Relaxed structures: amorphous Mg54Si37Ta9 oxynitride with 40% N

A learned potential made each cell by melting and quenching, and set its density. DFT then relaxed only the atoms.

A cell of the glass (Mg19N17O27Si13Ta3), relaxed in r2SCAN:
79
Lattice="9.8396 0 0 0 9.8396 0 0 0 9.8396" pbc="T T T"
O 8.725 9.108 0.026
O 4.604 2.988 0.147
O 0.645 6.235 0.055
Mg 5.567 6.232 0.427
O 3.611 5.819 0.58
Mg 2.322 7.328 0.616
N 8.357 4.121 0.756
Mg 8.649 1.762 0.909
O 0.982 2.007 0.876
N 5.059 0.396 1.251
Si 5.014 2.046 1.442
Si 9.193 8.612 1.508
Ta 9.452 5.446 1.729
O 1 8.499 1.743
O 6.617 2.468 1.841
O 5.853 4.972 1.859
N 8.506 7.107 1.901
Si 7.17 4.044 2.01
Mg 3.932 4.532 2.113
O 8.613 0.079 2.386
Mg 2.021 1.493 2.42
N 3.908 2.398 2.749
N 1.014 4.963 2.979
Mg 5.24 9.232 2.97
N 8.128 4.592 3.324
O 3.49 8.317 3.45
O 3.433 5.68 3.637
O 5.734 7.359 3.583
Mg 7.51 6.66 3.673
Mg 1.58 8.57 3.673
N 0.929 0.658 4.105
Si 4.255 7.04 4.126
Mg 9.763 3.418 4.167
O 8.132 2.017 4.275
Si 1.836 5.551 4.344
Ta 8.909 0.33 4.372
Si 4.548 2.047 4.355
O 5.351 0.611 4.516
O 8.544 8.249 4.62
O 5.356 3.411 4.758
Mg 7.208 3.671 5.069
N 1.454 7.08 5.077
O 3.445 2.049 5.559
N 1.917 4.468 5.593
O 7.143 5.71 5.675
N 4.179 6.734 5.844
Mg 3.809 4.036 5.875
Mg 9.255 6.971 5.945
Mg 1.734 1.232 6
N 0.017 2.786 6.162
Si 2.613 7.418 6.343
Mg 5.087 9.46 6.315
O 8.616 0.473 6.506
N 2.965 9.047 6.558
Si 0.918 4.039 6.903
Ta 5.871 6.199 6.903
Si 8.653 2.034 7.092
O 7.211 2.889 7.13
O 6.341 8.017 7.066
N 9.615 5.266 7.35
O 4.763 4.516 7.535
O 2.099 6.739 7.8
O 9.466 7.756 7.811
Mg 5.373 2.544 8.112
Si 3.058 9.777 8.088
N 4.731 0.531 8.217
N 1.636 0.8 8.211
Mg 9.656 9.686 8.235
N 1.736 3.553 8.349
Si 0.528 6.441 8.271
Mg 8.161 4.311 8.562
O 6.798 5.892 8.62
N 9.126 1.988 8.728
Mg 7.515 7.872 8.788
Mg 3.378 4.448 9.034
Si 1.016 2.175 9.054
O 3.293 8.783 9.466
Si 4.888 9.404 9.672
O 5.826 8.092 9.783

A cell of the glass (Mg20N19O27Si14Ta3), relaxed in r2SCAN:
83
Lattice="10.0044 0 0 0 10.0044 0 0 0 10.0044" pbc="T T T"
Mg 1.83 0.208 0.037
O 2.567 8.298 0.082
Mg 5.497 3.039 0.534
O 0.601 3.505 1.029
Mg 1.643 5.455 1.037
O 8.271 5.736 1.008
Si 3.886 7.768 0.968
Mg 6.124 6.192 1.224
N 8.67 9.805 1.391
Mg 8.536 7.681 1.527
N 3.606 6.159 1.589
O 5.618 1.564 1.88
N 3.646 3.304 2.049
N 1.477 0.227 2.196
Mg 1.712 2.381 2.346
N 4.003 8.746 2.444
O 6.653 7.587 2.513
Mg 7.352 0.887 2.592
Mg 9.269 4.256 2.615
Si 9.874 9.705 2.607
Si 4.082 4.865 2.651
O 5.725 4.949 2.689
O 7.935 2.745 2.942
Si 4.578 2.164 2.961
N 0.979 5.625 3.144
O 9.588 8.146 3.136
Si 2.718 9.674 3.279
Si 5.535 8.491 3.355
O 3.523 1.07 3.681
O 9.226 0.505 3.871
O 0.686 2.983 3.939
Mg 3.101 7.06 3.948
Mg 6.602 6.118 4.12
O 8.279 4.957 4.239
N 3.465 5.014 4.318
N 6.315 9.68 4.261
N 5.308 2.688 4.406
O 5.019 7.363 4.485
Ta 7.202 3.275 4.614
Mg 9.778 6.861 4.625
Ta 1.448 4.589 4.683
N 2.26 8.805 4.674
Mg 8.291 9.022 4.733
Mg 9.83 1.721 5.228
Mg 5.085 0.866 5.392
O 7.734 7.247 5.422
O 6.228 4.737 5.7
Ta 4.279 3.961 5.894
N 7.997 2.329 6.047
Mg 5.944 8.183 6.028
O 9.829 8.523 6.032
O 2.407 3.409 6.06
Si 1.354 9.15 6.114
N 0.443 5.448 6.161
O 1.187 0.763 6.313
Mg 8.103 5.417 6.275
O 4.364 2.085 6.782
O 4.229 5.044 7.359
Mg 1.931 2.118 7.499
O 1.98 8.432 7.489
N 5.18 9.716 7.536
Mg 8.643 7.865 7.733
O 6.51 7.444 7.755
Si 0.418 5.231 7.891
Mg 7.459 1.595 7.96
Si 4.575 1.187 8.155
N 8.721 5.61 8.215
O 0.647 3.574 8.333
Mg 5.22 6.148 8.524
Si 6.104 8.783 8.69
N 7.633 9.63 8.773
O 3.116 1.241 8.908
O 5.742 1.998 8.949
Si 1.445 7.724 8.904
N 1.444 6.046 8.983
N 0.066 1.205 9.39
N 9.982 8.413 9.384
Si 7.954 4.964 9.576
Si 9.944 2.834 9.667
O 8.358 3.342 9.666
O 6.288 4.889 9.67
Si 9.062 9.824 9.73
N 5.267 7.806 9.942

A cell of the glass (Mg19N17O27Si13Ta3), relaxed in r2SCAN:
79
Lattice="9.8396 0 0 0 9.8396 0 0 0 9.8396" pbc="T T T"
O 2.737 7.181 0.037
Mg 7.049 9.641 0.002
Si 5.48 2.753 0.237
Mg 2.324 2.274 0.391
Mg 3.822 8.829 0.507
N 0.685 3.67 0.808
O 8.138 8.025 1.119
O 0.87 0.699 1.275
O 3.48 0.864 1.397
O 5.661 9.207 1.446
Mg 6.276 7.32 1.498
Si 2.412 6.785 1.619
Mg 9.292 2.093 1.746
O 3.34 5.437 1.784
N 5.707 2.587 1.964
Si 0.479 4.699 2.171
N 0.849 6.36 2.206
O 3.062 8.114 2.318
Ta 5.101 0.864 2.564
Mg 2.079 9.75 2.675
N 8.843 4.171 2.882
Mg 6.827 4.295 2.869
Mg 9.274 7.807 2.939
O 6.176 6.241 3.038
O 1.399 3.792 3.402
Mg 3.111 4.804 3.573
O 6.637 0.552 3.744
N 9.261 1.735 3.948
N 0.732 9.029 4.039
O 3.968 0.73 4.145
Si 9.71 3.378 4.134
Si 6.633 6.579 4.573
O 7.912 7.566 4.623
Si 0.335 0.572 4.876
O 7.08 4.975 4.897
O 2.837 6.055 4.998
Mg 1.488 7.481 5.197
Ta 7.449 1.08 5.391
Mg 3.574 2.218 5.523
Mg 4.308 8.918 5.52
N 4.611 4.163 5.607
O 1.603 1.416 5.671
O 0.016 3.831 5.657
N 5.372 7.033 5.689
Si 4.096 5.799 5.984
Si 6.288 4.177 6.146
N 9.063 0.418 6.254
N 7.042 2.663 6.28
O 6.024 0.11 6.443
Mg 8.702 8.229 6.538
O 2.628 8.416 6.482
O 0.204 6.848 6.567
Mg 9.02 5.199 6.744
Mg 0.411 2.38 6.981
Mg 2.203 0.233 7.241
O 3.86 1.272 7.173
N 6.87 5.182 7.411
O 3.921 6.063 7.582
Si 5.15 0.566 7.843
Mg 1.732 7.12 8.023
Ta 5.734 7.318 7.958
O 9.29 3.552 8.196
N 7.529 8.04 8.31
Mg 7.71 2.387 8.43
N 4.728 8.877 8.475
O 1.264 1.242 8.632
O 1.525 5.178 8.592
N 5.959 1.449 9.039
Si 7.074 5.242 9.093
N 0.303 8.518 9.118
Si 0.213 4.557 9.274
N 8.743 5.78 9.418
Mg 3.576 5.305 9.466
Si 8.774 7.555 9.464
Si 0.293 0.287 9.621
N 5.804 6.263 9.644
O 4.024 3.346 9.694
O 8.639 1.05 9.753
O 6.848 3.746 9.776

A cell of the glass (Mg19N18O26Si12Ta4), relaxed in r2SCAN:
79
Lattice="9.8331 0 0 0 9.8331 0 0 0 9.8331" pbc="T T T"
N 7.356 2.51 0.134
O 9.565 8 0.187
Mg 0.704 2.92 0.339
Si 0.602 9.333 0.58
Mg 0.302 6.11 0.702
O 8.507 4.785 0.776
O 4.864 9.254 0.807
O 4.415 2.394 0.902
Mg 6.061 0.99 0.986
O 1.519 4.502 1.112
Si 4.848 3.958 1.371
Si 7.731 3.471 1.462
O 2.147 7.008 1.557
Mg 7.011 6.068 1.697
N 6.34 4.094 2.187
Si 5.019 8.507 2.244
N 0.63 9.339 2.349
Mg 3.564 1.273 2.42
N 5.239 6.864 2.442
O 8.747 2.736 2.493
O 1.936 2.424 2.607
Si 2.009 4.102 2.602
O 8.828 6.678 2.569
N 3.748 4.459 2.735
O 6.549 9.142 2.696
Mg 8.537 8.627 2.792
Mg 0.277 1.418 3.008
Ta 2.032 8.062 3.039
N 3.577 9.115 3.041
O 5.439 1.522 3.056
Si 4.502 5.881 3.603
N 0.924 4.783 3.726
Si 9.54 5.969 3.874
Mg 5.364 3.312 4.047
Ta 6.489 0.556 4.39
Mg 8.674 3.45 4.374
O 3.247 6.738 4.358
O 0.587 7.257 4.579
N 8.27 9.515 4.664
O 0.034 2.008 4.845
N 5.42 5.233 4.872
N 8.355 5.47 4.977
N 6.964 2.358 5.129
Mg 1.883 5.759 5.333
O 3.653 2.023 5.388
Mg 1.783 2.448 5.612
N 5.327 9.698 5.721
Si 6.827 5.475 5.809
Mg 8.43 7.662 5.776
Ta 9.168 0.653 6.22
Mg 4.911 7.752 6.202
Si 4.386 1.072 6.472
O 1.81 4.237 6.465
O 1.147 0.848 6.666
N 6.726 6.924 6.737
Si 6.821 2.664 6.8
N 6.801 4.348 7.19
O 9.047 8.837 7.184
O 5.356 2.143 7.366
N 8.075 1.697 7.501
O 3.59 0.524 7.765
Si 1.439 4.255 8.035
N 4.235 7.176 8.141
Mg 1.777 0.96 8.442
O 9.82 3.709 8.426
Ta 5.712 6.056 8.4
O 2.303 2.967 8.695
O 1.563 5.737 8.66
Mg 4.241 2.912 8.833
Mg 8.056 4.136 8.777
Mg 8.037 8.181 8.773
Mg 3.834 8.924 9.061
Si 8.219 1.26 9.206
O 7.303 9.798 9.52
O 6.909 6.778 9.631
N 4.751 4.773 9.68
N 0.004 1.012 9.767
Mg 3.086 6.053 9.8
O 2.09 9.351 9.766

A cell of the glass (Mg18N17O26Si13Ta3), relaxed in r2SCAN:
77
Lattice="9.7682 0 0 0 9.7682 0 0 0 9.7682" pbc="T T T"
O 1.739 0.81 0.011
O 8.888 1.945 0.134
O 3.591 8.862 0.283
N 6.748 3.475 0.703
O 9.564 5.556 0.731
O 1.001 8.117 0.675
Mg 6.925 5.604 1.029
N 7.964 7.868 0.974
Mg 4.133 7.114 1.137
Mg 4.68 0.661 1.18
Si 7.641 2.153 1.274
Mg 3.711 4.117 1.297
Si 9.537 7.114 1.255
Mg 0.623 1.704 1.476
N 6.787 0.686 1.585
O 5.086 5.527 1.905
O 1.67 3.304 1.973
Si 7.071 8.875 2.196
O 5.459 8.294 2.295
O 8.541 2.591 2.596
Mg 9.346 4.479 2.645
Mg 1.354 8.699 2.849
N 0.122 7.095 2.912
O 3.04 7.754 2.855
O 4.064 0.494 3.127
O 0.621 0.669 3.166
N 7.603 5.6 3.194
N 3.88 3.755 3.382
Si 4.252 8.673 3.43
Si 2.237 3.422 3.589
Ta 5.736 4.79 3.603
N 7.642 8.544 3.771
Si 8.434 7.002 3.879
O 1.011 4.444 4.162
Mg 7.728 1.766 4.383
Mg 4.452 2.006 4.39
Mg 1.257 6.35 4.439
O 6.332 3.179 4.524
Si 0.926 1.032 4.757
N 2.142 2.218 4.833
N 4.486 8.331 5.083
N 5.462 5.721 5.198
O 1.463 9.328 5.315
Mg 6.471 8.688 5.412
O 6.086 0.885 5.512
N 9.183 6.905 5.481
O 2.672 6.404 5.677
Si 4.254 6.747 5.701
N 9.338 1.505 5.817
Mg 0.632 3.447 6.066
Mg 6.499 4.193 6.362
Mg 3.12 9.274 6.389
O 8.468 4.341 6.463
Mg 0.089 8.66 6.592
Si 8.997 5.844 6.803
Si 5.722 0.859 7.111
O 4.087 1.04 7.246
O 4.344 6.838 7.363
O 0.698 5.55 7.492
O 6.095 9.05 7.501
Mg 2.337 6.55 7.685
Ta 8.81 1.598 7.887
N 8.069 6.705 7.95
O 1.915 8.529 7.94
N 6.727 1.972 7.976
O 0.901 2.783 8.032
N 5.443 4.378 8.081
N 8.71 9.527 8.11
Mg 2.777 1.989 8.518
Si 4.68 5.771 8.615
Ta 7.349 8.107 8.781
Si 5.83 3.091 9.099
Mg 1.032 4.611 9.215
N 3.158 5.54 9.428
O 5.722 6.797 9.473
Si 2.068 9.016 9.525
O 4.387 2.394 9.747

A cell of the glass (Mg20N19O27Si14Ta3), relaxed in r2SCAN:
83
Lattice="10.0044 0 0 0 10.0044 0 0 0 10.0044" pbc="T T T"
Mg 2.202 6.084 0.071
Si 4.27 0.401 0.166
Si 9.009 8.284 0.163
Ta 0.995 0.088 0.635
Si 5.352 5.872 0.612
O 0.227 1.78 0.744
O 3.799 5.554 0.963
O 9.317 6.828 0.968
Si 5.716 2.769 1.147
N 6.199 4.464 1.13
O 1.65 7.806 1.105
N 7.147 1.828 1.23
Mg 8.126 5.203 1.205
N 6.13 7.282 1.284
N 9.006 9.349 1.46
Mg 0.612 3.54 1.674
O 4.319 0.024 1.751
O 1.323 5.446 1.89
Si 0.627 6.902 2.08
Mg 3.066 8.574 2.183
Ta 7.953 0.594 2.445
Mg 3.199 4.48 2.448
O 1.714 0.072 2.499
O 4.81 2.714 2.56
O 8.937 4.137 2.645
Mg 3.165 1.489 2.82
O 2.011 3.079 3.015
Mg 5.85 8.009 3.107
Mg 5.999 4.633 3.401
N 9.165 1.513 3.605
N 0.35 7.516 3.587
N 3.833 7.658 3.711
N 6.803 9.779 3.837
Si 8.613 3.142 3.882
Mg 0.398 9.693 4.018
O 4.15 4.924 4.112
O 6.632 6.447 4.144
O 6.999 3.155 4.195
Mg 5.693 1.666 4.366
O 3.814 0.967 4.694
Mg 1.544 3.701 4.79
Si 3.745 6.362 4.77
Mg 3.444 8.988 5.102
Si 0.839 7.253 5.158
N 9.49 3.604 5.287
N 2.077 5.978 5.5
Si 7.336 9.774 5.485
O 1.511 8.696 5.619
Si 6.418 6.767 5.71
N 8.935 0.082 6.02
N 1.642 1.816 6.021
N 4.736 6.819 6.127
O 6.334 0.837 6.198
Si 3.22 1.276 6.217
O 9.648 6.985 6.237
O 7.078 8.236 6.165
Ta 9.763 1.873 6.256
Mg 8.939 5.174 6.43
O 7.036 5.564 6.635
O 3.461 9.762 6.929
O 4.133 2.245 7.106
Si 2.156 5.718 7.224
Mg 8.854 8.446 7.355
Mg 5.215 5.269 7.477
O 3.32 4.691 7.656
O 0.67 5.035 7.69
Mg 5.443 0.98 7.899
Mg 4.289 7.929 7.859
Mg 1.748 9.084 7.861
N 9.567 2.516 8.047
O 2.375 7.079 8.143
Mg 3.285 2.986 8.777
Si 0.325 3.834 8.819
N 5.387 6.53 9.002
N 0.108 8.972 9.072
O 7.714 8.06 9.164
N 5.261 9.326 9.194
N 2.612 0.306 9.651
O 1.715 3.811 9.67
Si 6.122 7.931 9.716
N 4.791 2.063 9.853
Mg 8.552 2.261 9.855
O 9.178 4.229 9.892
